Relaxed point defects in ZrHfAs (Pnnm)

Each is one defect in a periodic cell, named by the atoms that it adds and removes. Nearby atoms may have rearranged, and its site needn't be the most stable one. Unless it was free, the lattice is the bulk crystal's, which may come from another functional.

One interstitial H atom (As24HHf24Zr24), relaxed in r2SCAN with the lattice free:
73
Lattice="0 0 7.4526 12.523 0.0095 0 0.0117 15.4419 -18.6316" pbc="T T T"
As 3.22 14.097 -16.757
Hf 7.684 14.187 -16.752
Hf 5.205 14.308 -14.898
Zr 10.599 15.114 -14.898
Zr 8.612 10.93 -13.033
As 0.734 10.988 -13.033
Zr 5.019 11.695 -13.037
As 10.171 13.146 -13.04
Hf 0.336 13.828 -13.03
As 3.22 14.097 -13.039
Hf 7.684 14.187 -13.044
Hf 6.602 9.353 -11.172
As 3.907 10.041 -11.172
Zr 11.284 11.488 -11.172
As 6.985 12.185 -11.172
Zr 2.347 12.257 -11.172
Hf 5.183 14.295 -11.172
H 8.43 14.843 -11.172
Zr 10.6 15.117 -11.172
Zr 4.341 8.076 -9.309
Hf 11.474 8.88 -9.31
Zr 8.612 10.93 -9.31
As 0.734 10.988 -9.31
Zr 5.019 11.695 -9.306
As 10.171 13.146 -9.303
Hf 0.336 13.828 -9.313
As 3.062 6.375 -7.445
Hf 11.117 6.481 -7.445
Hf 1.433 8.99 -7.445
As 9.491 9.09 -7.445
Hf 6.601 9.357 -7.445
As 3.904 10.04 -7.445
Zr 11.29 11.488 -7.445
As 6.994 12.192 -7.445
Zr 2.345 12.256 -7.445
Hf 1.08 6.589 -5.582
Zr 8.21 7.389 -5.582
Zr 4.341 8.076 -5.582
Hf 11.474 8.88 -5.581
Zr 10.21 3.225 -3.719
As 5.555 3.263 -3.719
Zr 1.264 3.974 -3.719
As 8.643 5.426 -3.719
Hf 5.951 6.107 -3.719
As 3.063 6.374 -3.719
Hf 11.117 6.481 -3.719
Hf 1.435 8.989 -3.719
As 9.491 9.087 -3.719
Hf 12.21 1.642 -1.854
As 2.381 2.319 -1.858
Zr 7.521 3.768 -1.854
Zr 3.942 4.533 -1.855
As 11.821 4.487 -1.854
Hf 1.08 6.589 -1.856
Zr 8.21 7.389 -1.856
Zr 1.943 0.355 0.007
Hf 7.362 1.153 0.007
Zr 10.207 3.214 0.007
As 5.557 3.266 0.007
Zr 1.266 3.974 0.007
As 8.644 5.424 0.007
Hf 5.951 6.112 0.007
Hf 4.856 1.266 1.862
As 9.335 1.41 1.891
Hf 12.21 1.642 1.869
As 2.381 2.319 1.873
Zr 7.521 3.768 1.869
Zr 3.942 4.533 1.869
As 11.821 4.487 1.868
Zr 1.934 0.358 3.734
Hf 7.336 1.15 3.734
Hf 4.856 1.266 5.605
As 9.335 1.41 5.576
